Relaxed surfaces of Rb2TeTiO6 (Fm-3m)

Miller indices refer to the conventional cell with roughly a = 8.0 Å. A slab's termination, or an adsorbate's site, needn't be the most stable one. Unless it was free, the lattice is the bulk crystal's, which may come from another functional.

A (211) slab (30 O, 10 Rb, 5 Te and 5 Ti atoms), relaxed in r2SCAN with the first 14 atoms held:
50
Lattice="5.6116 0 0 0 13.7455 0 0 0 24.0222" pbc="T T F"
O 1.383 1.129 11.19
O 4.228 1.129 11.19
O 1.422 8.034 11.212
O 4.189 8.034 11.212
Ti 2.806 2.291 12.011
O 0 5.711 12.034
Rb 2.806 5.727 12.011
Te 2.806 9.164 12.011
O 0 12.616 11.989
Rb 2.806 12.6 12.011
O 1.383 3.452 12.832
O 4.228 3.452 12.832
O 1.422 10.293 12.81
O 4.189 10.293 12.81
O 2.803 3.932 7.329
O 2.806 10.939 7.591
Rb 2.806 1.079 7.996
Rb 2.806 8.233 7.953
O 0 1.091 8.884
Te 2.805 4.701 8.942
O 0 7.987 8.871
Ti 2.806 11.602 9.126
O 1.371 5.743 9.298
O 4.242 5.742 9.295
O 1.351 12.628 9.559
O 4.26 12.628 9.559
O 2.806 3.366 10.22
Rb 0 10.316 10.184
Rb 0 3.402 10.273
Ti 0 7.117 10.305
Te 0 0.022 10.385
O 2.806 10.189 10.399
Te 0 4.56 13.637
O 2.806 8.139 13.623
Rb 0 1.179 13.749
Ti 0 11.21 13.717
O 2.806 1.216 13.803
Rb 0 8.012 13.838
O 1.351 5.699 14.463
O 4.26 5.699 14.463
O 1.371 12.584 14.724
O 4.242 12.585 14.727
Ti 2.806 6.725 14.896
O 0 3.491 15.138
Te 2.805 13.627 15.081
O 0 10.341 15.151
Rb 2.806 3.503 16.026
Rb 2.806 10.094 16.069
O 2.806 7.388 16.431
O 2.803 0.65 16.693

A (211) slab with OH added as an adsorbate (1 H, 31 O, 10 Rb, 5 Te and 5 Ti atoms, net moment 1 μB), relaxed in r2SCAN with the first 28 atoms held:
52
Lattice="5.6116 0 0 0 13.7455 0 0 0 24.0222" pbc="T T F"
O 2.803 3.932 6.079
O 2.806 10.939 6.341
Rb 2.806 1.079 6.746
Rb 2.806 8.233 6.703
O 0 1.091 7.634
O 0 7.987 7.621
Te 2.805 4.701 7.692
Ti 2.806 11.602 7.876
O 1.371 5.743 8.048
O 4.242 5.742 8.045
O 1.351 12.628 8.309
O 4.26 12.628 8.309
Rb 0 10.316 8.934
Rb 0 3.402 9.023
O 2.806 3.366 8.97
Te 0 0.022 9.135
Ti 0 7.117 9.055
O 2.806 10.189 9.149
O 1.383 1.129 9.94
O 4.228 1.129 9.94
O 1.422 8.034 9.962
O 4.189 8.034 9.962
O 0 12.616 10.739
Ti 2.806 2.291 10.761
O 0 5.711 10.784
Rb 2.806 5.727 10.761
Te 2.806 9.164 10.761
Rb 2.806 12.6 10.761
O 1.425 3.423 11.428
O 4.196 3.419 11.437
O 1.447 10.245 11.523
O 4.207 10.224 11.494
Te 0.004 4.514 12.287
O 2.813 8.062 12.366
Rb 0.004 1.09 12.479
O 2.795 1.175 12.474
Rb 0.006 8 12.602
Ti 5.571 11.257 12.576
O 1.349 5.588 13.183
O 4.274 5.588 13.189
O 4.144 12.471 13.174
O 1.508 12.477 13.374
Ti 2.811 6.641 13.613
O 0.014 3.399 13.772
O 5.583 10.295 13.942
Te 2.85 13.669 13.891
Rb 2.78 10.073 14.724
Rb 2.863 3.331 14.863
H 0.612 0.388 15.002
O 4.094 0.626 15.015
O 1.509 0.767 15.057
O 2.805 7.285 15.15

A (211) slab with OH added as an adsorbate (1 H, 31 O, 10 Rb, 5 Te and 5 Ti atoms, net moment 1 μB), relaxed in r2SCAN with the first 28 atoms held:
52
Lattice="5.6116 0 0 0 13.7455 0 0 0 24.0222" pbc="T T F"
O 2.803 3.932 6.079
O 2.806 10.939 6.341
Rb 2.806 1.079 6.746
Rb 2.806 8.233 6.703
O 0 1.091 7.634
O 0 7.987 7.621
Te 2.805 4.701 7.692
Ti 2.806 11.602 7.876
O 1.371 5.743 8.048
O 4.242 5.742 8.045
O 1.351 12.628 8.309
O 4.26 12.628 8.309
Rb 0 10.316 8.934
Rb 0 3.402 9.023
O 2.806 3.366 8.97
Te 0 0.022 9.135
Ti 0 7.117 9.055
O 2.806 10.189 9.149
O 1.383 1.129 9.94
O 4.228 1.129 9.94
O 1.422 8.034 9.962
O 4.189 8.034 9.962
O 0 12.616 10.739
Ti 2.806 2.291 10.761
O 0 5.711 10.784
Rb 2.806 5.727 10.761
Te 2.806 9.164 10.761
Rb 2.806 12.6 10.761
O 1.42 3.428 11.448
O 4.195 3.43 11.425
O 1.419 10.247 11.505
O 4.17 10.259 11.506
Te 5.606 4.516 12.287
O 2.866 1.106 12.383
O 2.801 8.09 12.375
Rb 0.055 1.143 12.538
Ti 5.6 11.249 12.535
Rb 5.606 8.009 12.586
O 1.337 5.613 13.169
O 4.262 5.621 13.161
O 4.236 12.665 13.184
O 1.419 12.514 13.263
Ti 2.798 6.652 13.598
O 5.577 3.449 13.802
O 5.559 10.314 13.915
Te 2.782 13.564 13.887
Rb 2.757 9.99 14.779
Rb 2.793 3.651 14.908
O 2.116 1.126 14.954
O 2.796 7.206 15.172
O 3.175 12.584 15.559
H 2.736 13.13 16.226

A (211) slab with OH added as an adsorbate (1 H, 31 O, 10 Rb, 5 Te and 5 Ti atoms, net moment 1 μB), relaxed in r2SCAN with the first 28 atoms held:
52
Lattice="5.6116 0 0 0 13.7455 0 0 0 24.0222" pbc="T T F"
O 2.803 3.932 6.079
O 2.806 10.939 6.341
Rb 2.806 1.079 6.746
Rb 2.806 8.233 6.703
O 0 1.091 7.634
O 0 7.987 7.621
Te 2.805 4.701 7.692
Ti 2.806 11.602 7.876
O 1.371 5.743 8.048
O 4.242 5.742 8.045
O 1.351 12.628 8.309
O 4.26 12.628 8.309
Rb 0 10.316 8.934
Rb 0 3.402 9.023
O 2.806 3.366 8.97
Te 0 0.022 9.135
Ti 0 7.117 9.055
O 2.806 10.189 9.149
O 1.383 1.129 9.94
O 4.228 1.129 9.94
O 1.422 8.034 9.962
O 4.189 8.034 9.962
O 0 12.616 10.739
Ti 2.806 2.291 10.761
O 0 5.711 10.784
Rb 2.806 5.727 10.761
Te 2.806 9.164 10.761
Rb 2.806 12.6 10.761
O 1.427 3.37 11.447
O 4.205 3.373 11.452
O 1.448 10.285 11.492
O 4.168 10.288 11.491
Te 5.604 4.538 12.32
O 2.816 8.087 12.36
Ti 0 11.163 12.438
Rb 0.005 1.101 12.454
Rb 0.043 7.949 12.532
O 2.812 1.196 12.585
O 4.132 5.519 13.118
O 1.378 5.527 13.161
O 1.374 12.546 13.457
O 4.247 12.545 13.465
O 5.593 3.377 13.788
Te 2.81 13.579 13.836
Ti 2.94 6.884 13.863
O 0.01 10.303 13.857
Rb 2.776 3.444 14.686
O 4.158 7.52 14.849
Rb 2.819 10.038 14.93
O 1.57 7.416 15.048
H 0.621 7.214 15.087
O 2.805 0.585 15.458

A (211) slab with OH added as an adsorbate (1 H, 31 O, 10 Rb, 5 Te and 5 Ti atoms, net moment 1 μB), relaxed in r2SCAN with the first 28 atoms held:
52
Lattice="5.6116 0 0 0 13.7455 0 0 0 24.0222" pbc="T T F"
O 2.803 3.932 6.079
O 2.806 10.939 6.341
Rb 2.806 1.079 6.746
Rb 2.806 8.233 6.703
O 0 1.091 7.634
O 0 7.987 7.621
Te 2.805 4.701 7.692
Ti 2.806 11.602 7.876
O 1.371 5.743 8.048
O 4.242 5.742 8.045
O 1.351 12.628 8.309
O 4.26 12.628 8.309
Rb 0 10.316 8.934
Rb 0 3.402 9.023
O 2.806 3.366 8.97
Te 0 0.022 9.135
Ti 0 7.117 9.055
O 2.806 10.189 9.149
O 1.383 1.129 9.94
O 4.228 1.129 9.94
O 1.422 8.034 9.962
O 4.189 8.034 9.962
O 0 12.616 10.739
Ti 2.806 2.291 10.761
O 0 5.711 10.784
Rb 2.806 5.727 10.761
Te 2.806 9.164 10.761
Rb 2.806 12.6 10.761
O 1.426 3.413 11.447
O 4.174 3.417 11.452
O 1.451 10.283 11.508
O 4.161 10.287 11.51
Te 5.591 4.525 12.298
Rb 0.006 1.149 12.439
O 2.825 8.073 12.375
Ti 0.003 11.209 12.389
O 2.809 1.261 12.595
Rb 0.01 7.999 12.605
O 1.401 5.639 13.128
O 4.244 5.684 13.128
O 1.384 12.589 13.429
O 4.252 12.605 13.419
Ti 2.753 6.629 13.741
O 0.001 3.456 13.783
O 5.611 10.374 13.842
Te 2.813 13.628 13.816
Rb 2.833 3.387 14.741
Rb 2.871 10.317 14.721
O 2.019 7.883 14.91
O 2.818 0.557 15.47
O 3.083 6.017 15.556
H 2.514 6.369 16.249

A (211) slab (30 O, 10 Rb, 5 Te and 5 Ti atoms), relaxed in r2SCAN with the first 28 atoms held:
50
Lattice="5.6116 0 0 0 13.7455 0 0 0 24.0222" pbc="T T F"
O 2.803 3.932 6.079
O 2.806 10.939 6.341
Rb 2.806 1.079 6.746
Rb 2.806 8.233 6.703
O 0 1.091 7.634
O 0 7.987 7.621
Te 2.805 4.701 7.692
Ti 2.806 11.602 7.876
O 1.371 5.743 8.048
O 4.242 5.742 8.045
O 1.351 12.628 8.309
O 4.26 12.628 8.309
Rb 0 10.316 8.934
Rb 0 3.402 9.023
O 2.806 3.366 8.97
Te 0 0.022 9.135
Ti 0 7.117 9.055
O 2.806 10.189 9.149
O 1.383 1.129 9.94
O 4.228 1.129 9.94
O 1.422 8.034 9.962
O 4.189 8.034 9.962
O 0 12.616 10.739
Ti 2.806 2.291 10.761
O 0 5.711 10.784
Rb 2.806 5.727 10.761
Te 2.806 9.164 10.761
Rb 2.806 12.6 10.761
O 1.435 3.412 11.451
O 4.176 3.413 11.452
O 1.447 10.278 11.507
O 4.166 10.278 11.505
Te 0.001 4.509 12.316
Rb 0 1.12 12.444
O 2.806 8.121 12.38
Ti 5.611 11.193 12.414
O 2.806 1.22 12.593
Rb 0.001 7.976 12.577
O 1.354 5.624 13.18
O 4.261 5.625 13.182
O 1.373 12.554 13.46
O 4.238 12.552 13.454
Ti 2.807 6.668 13.611
O 0.001 3.403 13.781
O 5.61 10.312 13.842
Te 2.807 13.596 13.831
Rb 2.807 3.445 14.753
Rb 2.804 10.045 14.775
O 2.805 7.307 15.156
O 2.815 0.588 15.46

A (211) slab with OH added as an adsorbate (1 H, 31 O, 10 Rb, 5 Te and 5 Ti atoms, net moment 1 μB), relaxed in HSE06+D4 with the first 28 atoms held:
52
Lattice="5.6116 0 0 0 13.7455 0 0 0 24.0222" pbc="T T F"
O 2.803 3.932 6.079
O 2.806 10.939 6.341
Rb 2.806 1.079 6.746
Rb 2.806 8.233 6.703
O 0 1.091 7.634
O 0 7.987 7.621
Te 2.805 4.701 7.692
Ti 2.806 11.602 7.876
O 1.371 5.743 8.048
O 4.242 5.742 8.045
O 1.351 12.628 8.309
O 4.26 12.628 8.309
Rb 0 10.316 8.934
Rb 0 3.402 9.023
O 2.806 3.366 8.97
Te 0 0.022 9.135
Ti 0 7.117 9.055
O 2.806 10.189 9.149
O 1.383 1.129 9.94
O 4.228 1.129 9.94
O 1.422 8.034 9.962
O 4.189 8.034 9.962
O 0 12.616 10.739
Ti 2.806 2.291 10.761
O 0 5.711 10.784
Rb 2.806 5.727 10.761
Te 2.806 9.164 10.761
Rb 2.806 12.6 10.761
O 1.376 3.439 11.533
O 4.21 3.469 11.462
O 1.44 10.214 11.54
O 4.156 10.238 11.526
Te 5.606 4.541 12.221
O 2.827 1.18 12.345
Rb 0.004 1.152 12.447
O 2.822 8.023 12.356
Ti 5.606 11.3 12.44
Rb 0.004 8.048 12.605
O 1.332 5.567 13.172
O 1.378 12.613 13.201
O 4.206 12.75 13.215
O 4.298 5.511 13.254
Ti 2.806 6.607 13.569
O 5.568 10.406 13.839
Te 2.736 13.631 13.841
O 5.508 3.485 13.888
Rb 2.782 10.045 14.657
O 2.138 1.233 14.894
O 2.763 7.161 15.122
Rb 2.695 3.727 15.155
O 3.002 12.633 15.521
H 2.544 13.179 16.168

A (211) slab (30 O, 10 Rb, 5 Te and 5 Ti atoms), relaxed in HSE06+D4 with the first 28 atoms held:
50
Lattice="5.6116 0 0 0 13.7455 0 0 0 24.0222" pbc="T T F"
O 2.803 3.932 6.079
O 2.806 10.939 6.341
Rb 2.806 1.079 6.746
Rb 2.806 8.233 6.703
O 0 1.091 7.634
O 0 7.987 7.621
Te 2.805 4.701 7.692
Ti 2.806 11.602 7.876
O 1.371 5.743 8.048
O 4.242 5.742 8.045
O 1.351 12.628 8.309
O 4.26 12.628 8.309
Rb 0 10.316 8.934
Rb 0 3.402 9.023
O 2.806 3.366 8.97
Te 0 0.022 9.135
Ti 0 7.117 9.055
O 2.806 10.189 9.149
O 1.383 1.129 9.94
O 4.228 1.129 9.94
O 1.422 8.034 9.962
O 4.189 8.034 9.962
O 0 12.616 10.739
Ti 2.806 2.291 10.761
O 0 5.711 10.784
Rb 2.806 5.727 10.761
Te 2.806 9.164 10.761
Rb 2.806 12.6 10.761
O 1.438 3.409 11.433
O 4.174 3.409 11.433
O 1.45 10.27 11.501
O 4.161 10.27 11.501
Te 0 4.507 12.29
Rb 0 1.127 12.426
O 2.806 8.111 12.362
Ti 0 11.185 12.39
O 2.806 1.211 12.564
Rb 0 7.973 12.563
O 1.353 5.618 13.147
O 4.258 5.618 13.147
O 1.378 12.562 13.418
O 4.234 12.562 13.419
Ti 2.806 6.651 13.577
O 0 3.407 13.75
O 0 10.322 13.809
Te 2.806 13.591 13.788
Rb 2.806 3.439 14.758
Rb 2.806 10.019 14.775
O 2.806 7.281 15.111
O 2.806 0.577 15.409
